Relaxed structures from a DFT study of these cases:
- MoO2Cl2 adsorbed on a full inhibitor layer of butyltrihydroxysilane (bound by Si(nBu)(OH)3 → SiC4H11O3* + ½ H2; 5.6 per nm²) on bare TiN(100)
- the reaction [C4H10O3Si]H* + MoO2Cl2 → [C4H10O3Si]MoOCl2(OH)* at a full inhibitor layer of butyltrihydroxysilane (bound by Si(nBu)(OH)3 → SiC4H11O3* + ½ H2; 5.6 per nm²) on bare TiN(100)
- the reaction MoO2Cl2 → MoO2Cl* + Cl* at a full inhibitor layer of butyltrihydroxysilane (bound by Si(nBu)(OH)3 → SiC4H11O3* + ½ H2; 5.6 per nm²) on bare TiN(100)
- MoO2Cl2 adsorbed on a full inhibitor layer of butyltrihydroxysilane (bound by Si(nBu)(OH)3 → SiC4H11O3* + ½ H2; 5.6 per nm²), less one molecule per cell, on bare TiN(100)
- the reaction [C4H10O3Si]H* + MoO2Cl2 → [C4H10O3Si]MoOCl2(OH)* at a full inhibitor layer of butyltrihydroxysilane (bound by Si(nBu)(OH)3 → SiC4H11O3* + ½ H2; 5.6 per nm²), less one molecule per cell, on bare TiN(100)
- the reaction MoO2Cl2 → MoO2Cl2* (between the inhibitors) at a full inhibitor layer of butyltrihydroxysilane (bound by Si(nBu)(OH)3 → SiC4H11O3* + ½ H2; 5.6 per nm²), less one molecule per cell, on bare TiN(100)
- the reaction MoO2Cl2 → MoO2Cl* + Cl* at a full inhibitor layer of butyltrihydroxysilane (bound by Si(nBu)(OH)3 → SiC4H11O3* + ½ H2; 5.6 per nm²), less one molecule per cell, on bare TiN(100)

They can include metastable forms and reference structures, such as a clean host or a free molecule. Learned potentials proposed many of the starting structures, and made any amorphous part.

A slab (C36Cl2H99MoN80O29Si9Ti80), relaxed in r2SCAN+rVV10 with the first 80 atoms held:
336
Lattice="13.3585 0 0 0 13.3585 0 0 0 30" pbc="T T F"
N 0 0 6
N 6.679 0 6
Ti 4.676 0.668 6
Ti 11.355 0.668 6
N 2.672 1.336 6
N 9.351 1.336 6
Ti 0.668 2.004 6
Ti 7.347 2.004 6
N 5.343 2.672 6
N 12.023 2.672 6
Ti 3.34 3.34 6
Ti 10.019 3.34 6
N 1.336 4.008 6
N 8.015 4.008 6
Ti 6.011 4.676 6
Ti 12.691 4.676 6
N 4.008 5.343 6
N 10.687 5.343 6
Ti 2.004 6.011 6
Ti 8.683 6.011 6
N 0 6.679 6
N 6.679 6.679 6
Ti 4.676 7.347 6
Ti 11.355 7.347 6
N 2.672 8.015 6
N 9.351 8.015 6
Ti 0.668 8.683 6
Ti 7.347 8.683 6
N 5.343 9.351 6
N 12.023 9.351 6
Ti 3.34 10.019 6
Ti 10.019 10.019 6
N 1.336 10.687 6
N 8.015 10.687 6
Ti 6.011 11.355 6
Ti 12.691 11.355 6
N 4.008 12.023 6
N 10.687 12.023 6
Ti 2.004 12.691 6
Ti 8.683 12.691 6
Ti 0 0 8.112
Ti 6.679 0 8.112
N 4.676 0.668 8.112
N 11.355 0.668 8.112
Ti 2.672 1.336 8.112
Ti 9.351 1.336 8.112
N 0.668 2.004 8.112
N 7.347 2.004 8.112
Ti 5.343 2.672 8.112
Ti 12.023 2.672 8.112
N 3.34 3.34 8.112
N 10.019 3.34 8.112
Ti 1.336 4.008 8.112
Ti 8.015 4.008 8.112
N 6.011 4.676 8.112
N 12.691 4.676 8.112
Ti 4.008 5.343 8.112
Ti 10.687 5.343 8.112
N 2.004 6.011 8.112
N 8.683 6.011 8.112
Ti 0 6.679 8.112
Ti 6.679 6.679 8.112
N 4.676 7.347 8.112
N 11.355 7.347 8.112
Ti 2.672 8.015 8.112
Ti 9.351 8.015 8.112
N 0.668 8.683 8.112
N 7.347 8.683 8.112
Ti 5.343 9.351 8.112
Ti 12.023 9.351 8.112
N 3.34 10.019 8.112
N 10.019 10.019 8.112
Ti 1.336 10.687 8.112
Ti 8.015 10.687 8.112
N 6.011 11.355 8.112
N 12.691 11.355 8.112
Ti 4.008 12.023 8.112
Ti 10.687 12.023 8.112
N 2.004 12.691 8.112
N 8.683 12.691 8.112
Ti 4.675 0.671 10.237
Ti 11.358 0.67 10.218
N 9.349 1.338 10.236
Ti 0.664 2 10.243
Ti 7.342 2.004 10.216
N 5.342 2.676 10.244
Ti 3.338 3.335 10.222
Ti 10.016 3.349 10.233
N 1.336 4.005 10.246
Ti 6.013 4.683 10.237
Ti 12.691 4.666 10.226
N 10.69 5.345 10.246
Ti 2.004 6.014 10.24
Ti 8.686 6.015 10.229
Ti 4.683 7.35 10.224
Ti 11.363 7.347 10.241
N 2.679 8.016 10.25
Ti 0.676 8.68 10.225
Ti 7.348 8.69 10.218
Ti 3.34 10.023 10.24
Ti 10.015 10.008 10.215
N 8.018 10.689 10.226
Ti 12.708 11.345 10.235
Ti 6.017 11.358 10.211
N 4.009 12.025 10.247
N 10.686 12.019 10.232
Ti 2.001 12.688 10.224
Ti 8.661 12.695 10.21
N 13.357 13.354 10.247
N 6.671 0.007 10.257
N 2.669 1.333 10.269
N 12.019 2.669 10.266
N 8.014 4.012 10.264
N 4.008 5.345 10.264
N 0.002 6.677 10.266
N 6.684 6.684 10.257
N 9.356 8.013 10.264
N 12.027 9.349 10.254
N 5.343 9.354 10.264
N 1.343 10.683 10.268
N 6.006 11.364 12.245
N 11.345 0.645 12.277
N 4.668 0.685 12.325
Ti 9.339 1.338 12.296
N 0.648 2.002 12.341
N 7.348 1.995 12.275
Ti 5.339 2.675 12.326
N 3.342 3.323 12.278
N 10.004 3.343 12.326
Ti 1.328 4 12.329
N 12.695 4.65 12.282
N 6.01 4.7 12.325
Ti 10.688 5.338 12.328
N 2.003 6.019 12.325
N 8.692 6.009 12.3
Ti 6.692 6.7 12.342
N 4.695 7.344 12.287
N 11.355 7.357 12.334
Ti 2.69 8.022 12.336
N 0.684 8.669 12.292
N 7.348 8.692 12.279
N 3.346 10.032 12.333
N 10.035 10.01 12.274
N 12.69 11.354 12.32
Ti 4.017 12.034 12.335
Ti 10.678 12.011 12.271
N 2.006 12.673 12.286
N 8.67 12.727 12.256
Ti 13.345 13.34 12.329
Ti 2.656 1.332 12.436
Ti 12.002 2.641 12.431
Ti 8.016 4.02 12.422
Ti 4.015 5.347 12.416
Ti 0.012 6.676 12.424
Ti 9.374 8.037 12.423
Ti 5.355 9.359 12.448
Ti 12.047 9.358 12.351
Ti 1.342 10.688 12.449
Ti 7.993 10.693 12.421
Ti 6.698 0.015 12.499
O 8.013 10.849 14.196
O 2.482 1.202 14.395
O 11.77 2.437 14.396
O 5.5 2.798 14.406
O 7.874 3.946 14.383
O 1.519 4.044 14.413
O 3.884 5.242 14.371
O 10.874 5.354 14.416
O 13.247 6.547 14.375
O 2.948 8.085 14.431
O 9.248 8.063 14.406
O 5.316 9.324 14.393
O 1.233 10.595 14.427
O 4.253 12.115 14.408
O 6.611 13.328 14.401
O 9.371 1.315 14.458
O 6.875 6.937 14.493
O 12.267 9.419 14.472
O 0.124 13.334 14.479
Cl 10.585 11.942 14.716
H 8.744 0.691 14.861
H 10.484 4.574 14.95
H 5.104 2.014 14.952
H 1.086 3.283 14.952
H 6.503 6.142 15.018
H 2.548 7.313 14.969
H 11.843 8.643 14.988
H 3.872 11.342 14.96
H 13.077 12.607 15.02
H 3.673 1.042 15.208
H 12.947 2.327 15.203
H 9.002 3.707 15.212
H 5.041 5.131 15.204
H 1.053 6.376 15.201
H 2.434 10.412 15.24
Si 6.608 3.602 15.332
Si 2.638 4.85 15.326
Si 11.997 6.162 15.328
H 10.416 7.731 15.253
Si 4.07 8.909 15.34
H 6.658 9.407 15.328
Si 5.35 12.947 15.341
Si 1.237 0.845 15.368
Si 10.533 2.102 15.384
Si 8.031 7.705 15.405
Si 0.085 10.072 15.44
O 4.556 0.981 15.73
O 0.47 2.251 15.736
O 9.854 3.543 15.773
O 5.905 5.023 15.757
O 1.915 6.257 15.753
O 11.277 7.561 15.764
O 3.302 10.298 15.773
Mo 8.765 10.982 15.89
O 7.417 9.182 15.957
O 12.91 11.443 16.201
H 7.363 1.637 16.547
H 8.728 5.669 16.493
H 4.893 6.973 16.541
H 0.912 7.996 16.525
H 3.414 2.914 16.59
H 12.762 4.21 16.567
H 6.124 11.084 16.718
H 12.073 11.32 16.671
H 2.026 12.35 16.732
O 8.478 12.426 16.689
H 11.118 0.18 16.782
C 12.506 5.238 16.844
C 4.601 7.982 16.849
C 0.649 9.002 16.843
C 1.784 0.04 16.937
C 7.099 2.66 16.85
C 3.149 3.944 16.853
C 8.523 6.682 16.861
C 5.72 12.081 16.936
C 11.025 1.254 16.955
H 1.595 9.468 17.143
H 2.744 0.508 17.181
H 12.034 1.613 17.186
H 8.044 3.11 17.169
H 4.095 4.404 17.159
H 0.097 5.686 17.158
H 9.49 7.076 17.184
H 5.536 8.456 17.168
H 6.573 12.635 17.331
Cl 10.065 9.816 17.456
H 5.224 2.12 17.8
H 1.251 3.476 17.799
H 10.597 4.791 17.772
H 6.628 6.209 17.803
H 2.732 7.412 17.791
H 12.169 8.436 17.833
H 3.812 11.437 17.78
H 9.107 1.169 17.939
C 11.557 5.232 18.047
H 13.257 13.058 17.96
C 6.163 2.613 18.063
C 2.201 3.951 18.057
C 7.601 6.619 18.08
C 3.672 7.892 18.066
C 13.104 8.936 18.082
C 4.719 11.959 18.086
C 0.877 0.135 18.169
C 10.111 1.538 18.153
H 10.025 2.621 18.281
H 1.964 4.986 18.331
H 0.702 1.189 18.418
H 5.904 3.636 18.361
H 11.347 6.263 18.354
H 3.418 8.901 18.41
H 12.831 9.948 18.404
H 4.415 12.961 18.409
H 7.424 7.634 18.454
H 8.425 4.772 18.795
H 4.585 6.115 18.837
H 11.095 12.275 18.75
H 7.108 0.889 18.934
H 12.395 3.446 18.887
H 5.683 10.229 18.913
H 3.079 2.216 18.958
H 0.661 7.198 18.952
H 1.733 11.752 19.073
C 12.157 4.465 19.22
C 8.208 5.772 19.193
C 4.322 7.114 19.205
H 9.422 12.449 19.248
C 6.794 1.891 19.251
C 2.817 3.239 19.256
C 0.388 8.216 19.258
C 5.361 11.22 19.26
C 1.493 12.781 19.367
C 10.578 0.911 19.464
H 7.711 2.414 19.545
H 3.764 3.727 19.51
H 13.117 4.921 19.487
H 9.176 6.198 19.473
H 5.271 7.592 19.468
H 1.326 8.711 19.528
C 10.444 12.754 19.486
H 6.279 11.744 19.553
H 2.451 13.254 19.609
H 11.616 1.204 19.665
H 4.954 1.227 20.194
H 10.309 3.924 20.226
H 6.37 5.179 20.188
H 2.521 6.468 20.235
H 11.881 7.671 20.219
H 3.53 10.535 20.204
H 9.979 1.333 20.279
H 0.971 2.7 20.265
C 7.329 5.644 20.429
H 13.03 12.227 20.397
C 5.866 1.771 20.453
C 1.92 3.196 20.484
C 11.266 4.401 20.452
C 3.461 6.979 20.453
C 12.826 8.161 20.469
C 4.449 11.065 20.468
H 10.702 12.342 20.463
C 0.602 12.76 20.599
H 5.568 2.754 20.824
H 1.689 4.202 20.842
H 11.054 5.4 20.839
H 12.587 9.168 20.822
H 0.342 0.413 20.92
H 7.119 6.622 20.868
H 3.214 7.958 20.873
H 4.16 12.038 20.873
H 7.812 5.032 21.194
H 3.98 6.407 21.225
H 6.35 1.238 21.274
H 2.399 2.654 21.302
H 11.742 3.829 21.251
H 13.28 7.613 21.297
H 4.939 10.504 21.266
H 1.098 12.264 21.436

A slab (C36Cl2H99MoN80O29Si9Ti80, net moment 0.7 μB), relaxed in r2SCAN+rVV10 with the first 80 atoms held:
336
Lattice="13.3585 0 0 0 13.3585 0 0 0 30" pbc="T T F"
N 0 0 6
N 6.679 0 6
Ti 4.676 0.668 6
Ti 11.355 0.668 6
N 2.672 1.336 6
N 9.351 1.336 6
Ti 0.668 2.004 6
Ti 7.347 2.004 6
N 5.343 2.672 6
N 12.023 2.672 6
Ti 3.34 3.34 6
Ti 10.019 3.34 6
N 1.336 4.008 6
N 8.015 4.008 6
Ti 6.011 4.676 6
Ti 12.691 4.676 6
N 4.008 5.343 6
N 10.687 5.343 6
Ti 2.004 6.011 6
Ti 8.683 6.011 6
N 0 6.679 6
N 6.679 6.679 6
Ti 4.676 7.347 6
Ti 11.355 7.347 6
N 2.672 8.015 6
N 9.351 8.015 6
Ti 0.668 8.683 6
Ti 7.347 8.683 6
N 5.343 9.351 6
N 12.023 9.351 6
Ti 3.34 10.019 6
Ti 10.019 10.019 6
N 1.336 10.687 6
N 8.015 10.687 6
Ti 6.011 11.355 6
Ti 12.691 11.355 6
N 4.008 12.023 6
N 10.687 12.023 6
Ti 2.004 12.691 6
Ti 8.683 12.691 6
Ti 0 0 8.112
Ti 6.679 0 8.112
N 4.676 0.668 8.112
N 11.355 0.668 8.112
Ti 2.672 1.336 8.112
Ti 9.351 1.336 8.112
N 0.668 2.004 8.112
N 7.347 2.004 8.112
Ti 5.343 2.672 8.112
Ti 12.023 2.672 8.112
N 3.34 3.34 8.112
N 10.019 3.34 8.112
Ti 1.336 4.008 8.112
Ti 8.015 4.008 8.112
N 6.011 4.676 8.112
N 12.691 4.676 8.112
Ti 4.008 5.343 8.112
Ti 10.687 5.343 8.112
N 2.004 6.011 8.112
N 8.683 6.011 8.112
Ti 0 6.679 8.112
Ti 6.679 6.679 8.112
N 4.676 7.347 8.112
N 11.355 7.347 8.112
Ti 2.672 8.015 8.112
Ti 9.351 8.015 8.112
N 0.668 8.683 8.112
N 7.347 8.683 8.112
Ti 5.343 9.351 8.112
Ti 12.023 9.351 8.112
N 3.34 10.019 8.112
N 10.019 10.019 8.112
Ti 1.336 10.687 8.112
Ti 8.015 10.687 8.112
N 6.011 11.355 8.112
N 12.691 11.355 8.112
Ti 4.008 12.023 8.112
Ti 10.687 12.023 8.112
N 2.004 12.691 8.112
N 8.683 12.691 8.112
Ti 4.675 0.672 10.237
Ti 11.359 0.67 10.218
N 9.35 1.339 10.233
Ti 0.664 2 10.243
Ti 7.341 2.004 10.217
N 5.342 2.677 10.243
Ti 3.338 3.335 10.222
Ti 10.015 3.348 10.233
N 1.335 4.005 10.246
Ti 6.013 4.684 10.238
Ti 12.69 4.666 10.226
N 10.689 5.345 10.246
Ti 2.004 6.014 10.24
Ti 8.687 6.016 10.229
Ti 4.682 7.35 10.224
Ti 11.363 7.347 10.243
Ti 0.675 8.68 10.226
Ti 7.346 8.687 10.219
Ti 3.34 10.023 10.241
Ti 10.019 10.006 10.216
N 8.018 10.689 10.229
Ti 12.708 11.345 10.237
Ti 6.013 11.36 10.209
N 4.008 12.026 10.246
N 10.686 12.019 10.228
Ti 2.002 12.688 10.224
Ti 8.662 12.697 10.209
N -0.001 13.354 10.246
N 6.672 0.006 10.259
N 2.668 1.333 10.269
N 12.019 2.669 10.266
N 8.014 4.012 10.264
N 4.008 5.345 10.264
N 0.002 6.676 10.266
N 6.684 6.683 10.254
N 2.678 8.016 10.25
N 9.355 8.013 10.264
N 12.027 9.349 10.253
N 5.343 9.355 10.263
N 1.343 10.684 10.268
N 6.01 11.363 12.249
N 11.344 0.645 12.278
N 4.669 0.685 12.327
Ti 9.339 1.335 12.292
N 0.647 2.001 12.341
N 7.347 1.995 12.276
Ti 5.34 2.675 12.326
N 3.341 3.323 12.277
N 10.003 3.343 12.324
Ti 1.327 4 12.328
N 12.694 4.65 12.282
N 6.01 4.7 12.324
Ti 10.687 5.339 12.328
N 2.003 6.019 12.326
N 8.692 6.01 12.302
Ti 6.693 6.7 12.337
N 4.695 7.344 12.287
N 11.354 7.357 12.336
Ti 2.691 8.022 12.337
N 0.684 8.669 12.293
N 7.348 8.696 12.284
Ti 12.045 9.359 12.348
N 3.348 10.032 12.336
N 10.03 10.013 12.281
N 12.689 11.354 12.323
Ti 4.019 12.034 12.332
Ti 10.676 12.011 12.262
N 2.006 12.674 12.287
N 8.674 12.72 12.262
Ti 13.344 13.34 12.328
Ti 2.656 1.332 12.432
Ti 12 2.64 12.429
Ti 8.016 4.019 12.419
Ti 4.015 5.347 12.413
Ti 0.012 6.676 12.421
Ti 9.371 8.04 12.417
Ti 5.357 9.36 12.44
Ti 1.342 10.688 12.444
Ti 7.994 10.694 12.378
Ti 6.698 0.013 12.495
O 7.981 10.851 14.206
O 2.48 1.206 14.396
O 11.762 2.433 14.396
O 5.496 2.799 14.404
O 7.873 3.943 14.386
O 1.516 4.047 14.414
O 3.883 5.242 14.373
O 10.871 5.35 14.418
O 13.247 6.543 14.376
O 2.951 8.087 14.434
O 9.244 8.077 14.418
O 5.326 9.32 14.404
O 1.239 10.592 14.427
O 4.257 12.119 14.407
O 6.619 13.337 14.409
O 9.366 1.312 14.452
O 6.872 6.924 14.488
O 12.266 9.419 14.476
O 0.123 13.336 14.478
Cl 10.574 11.934 14.733
H 8.687 0.734 14.84
H 5.097 2.016 14.952
H 1.082 3.287 14.951
H 10.481 4.572 14.95
H 6.496 6.129 15.013
H 2.551 7.315 14.971
H 11.848 8.638 14.988
H 3.878 11.346 14.96
H 13.091 12.6 15.018
H 3.666 1.047 15.203
H 12.939 2.327 15.201
H 8.996 3.705 15.213
H 5.033 5.129 15.201
H 1.051 6.378 15.2
H 2.438 10.416 15.24
Si 6.603 3.602 15.33
Si 2.636 4.852 15.326
Si 11.997 6.156 15.327
H 10.416 7.728 15.257
Si 4.071 8.911 15.343
H 6.62 9.374 15.316
Si 5.35 12.956 15.339
Si 1.235 0.851 15.366
Si 10.524 2.099 15.382
Si 8.025 7.686 15.399
Si 0.091 10.068 15.436
O 4.551 0.988 15.726
O 0.463 2.254 15.734
O 9.847 3.538 15.778
O 5.9 5.022 15.757
O 1.914 6.259 15.754
O 11.278 7.554 15.765
O 3.305 10.301 15.776
Mo 8.761 10.898 15.856
O 7.395 9.161 15.95
O 12.922 11.445 16.195
H 7.343 1.63 16.546
H 8.694 5.641 16.484
H 4.885 6.971 16.545
H 0.913 7.994 16.529
H 3.407 2.913 16.589
H 12.759 4.201 16.564
H 6.092 11.083 16.721
H 12.085 11.337 16.666
O 8.456 12.304 16.715
H 2.021 12.356 16.73
H 11.135 0.176 16.768
C 7.091 2.656 16.849
C 12.505 5.229 16.843
C 0.65 9.001 16.844
C 1.78 0.046 16.936
C 3.145 3.944 16.853
C 8.513 6.657 16.854
C 4.596 7.981 16.855
C 5.707 12.088 16.937
C 11.017 1.246 16.951
H 1.596 9.467 17.145
H 2.74 0.514 17.182
H 12.017 1.622 17.193
H 8.041 3.097 17.166
H 4.093 4.401 17.159
H 0.096 5.675 17.158
H 9.489 7.03 17.171
H 5.532 8.45 17.177
H 6.57 12.627 17.331
Cl 10.039 9.75 17.446
H 5.214 2.132 17.803
H 1.247 3.481 17.799
H 10.593 4.784 17.768
H 6.618 6.21 17.808
H 2.724 7.417 17.795
H 12.168 8.437 17.828
H 3.793 11.472 17.784
H 9.091 1.119 17.915
C 11.555 5.221 18.046
H 13.248 13.072 17.953
C 10.087 1.5 18.142
C 6.157 2.617 18.064
C 2.199 3.952 18.058
C 7.596 6.609 18.08
C 3.667 7.892 18.07
C 13.101 8.94 18.079
C 4.707 11.983 18.088
C 0.871 0.141 18.166
H 9.984 2.581 18.282
H 1.967 4.987 18.336
H 0.701 1.194 18.419
H 5.907 3.642 18.362
H 11.349 6.251 18.357
H 3.417 8.902 18.417
H 12.827 9.952 18.399
H 4.417 12.988 18.411
H 7.432 7.627 18.452
H 11.086 12.241 18.719
H 8.407 4.756 18.793
H 4.566 6.107 18.839
H 7.087 0.884 18.935
H 12.383 3.427 18.879
H 5.651 10.24 18.913
H 3.067 2.209 18.953
H 0.646 7.201 18.96
H 1.706 11.746 19.065
C 12.151 4.446 19.216
C 8.2 5.758 19.191
C 4.312 7.109 19.209
H 9.411 12.397 19.217
C 6.785 1.89 19.251
C 2.813 3.233 19.254
C 0.379 8.222 19.26
C 5.342 11.235 19.261
C 1.478 12.778 19.362
C 10.552 0.866 19.451
H 7.71 2.404 19.54
H 3.764 3.713 19.507
H 13.113 4.895 19.484
H 9.174 6.175 19.466
H 5.266 7.579 19.469
H 1.318 8.714 19.531
C 10.43 12.708 19.458
H 6.267 11.747 19.552
H 2.442 13.238 19.606
H 11.587 1.165 19.659
H 4.943 1.248 20.204
H 10.301 3.909 20.221
H 6.36 5.186 20.193
H 2.508 6.48 20.242
H 11.864 7.696 20.217
H 3.506 10.57 20.211
H 9.946 1.275 20.267
H 0.966 2.705 20.267
C 11.26 4.383 20.447
C 7.325 5.641 20.43
H 13.008 12.244 20.391
H 10.691 12.288 20.432
C 5.862 1.783 20.457
C 1.919 3.193 20.484
C 3.454 6.982 20.458
C 12.812 8.178 20.468
C 4.432 11.089 20.472
C 0.588 12.764 20.595
H 5.577 2.77 20.829
H 1.696 4.201 20.845
H 11.051 5.382 20.836
H 12.582 9.188 20.819
H 0.342 0.419 20.92
H 7.127 6.622 20.869
H 3.217 7.963 20.878
H 4.156 12.065 20.88
H 11.734 3.807 21.246
H 7.805 5.025 21.194
H 3.969 6.406 21.23
H 6.345 1.246 21.277
H 2.396 2.646 21.3
H 13.259 7.628 21.3
H 4.919 10.521 21.268
H 1.076 12.257 21.43
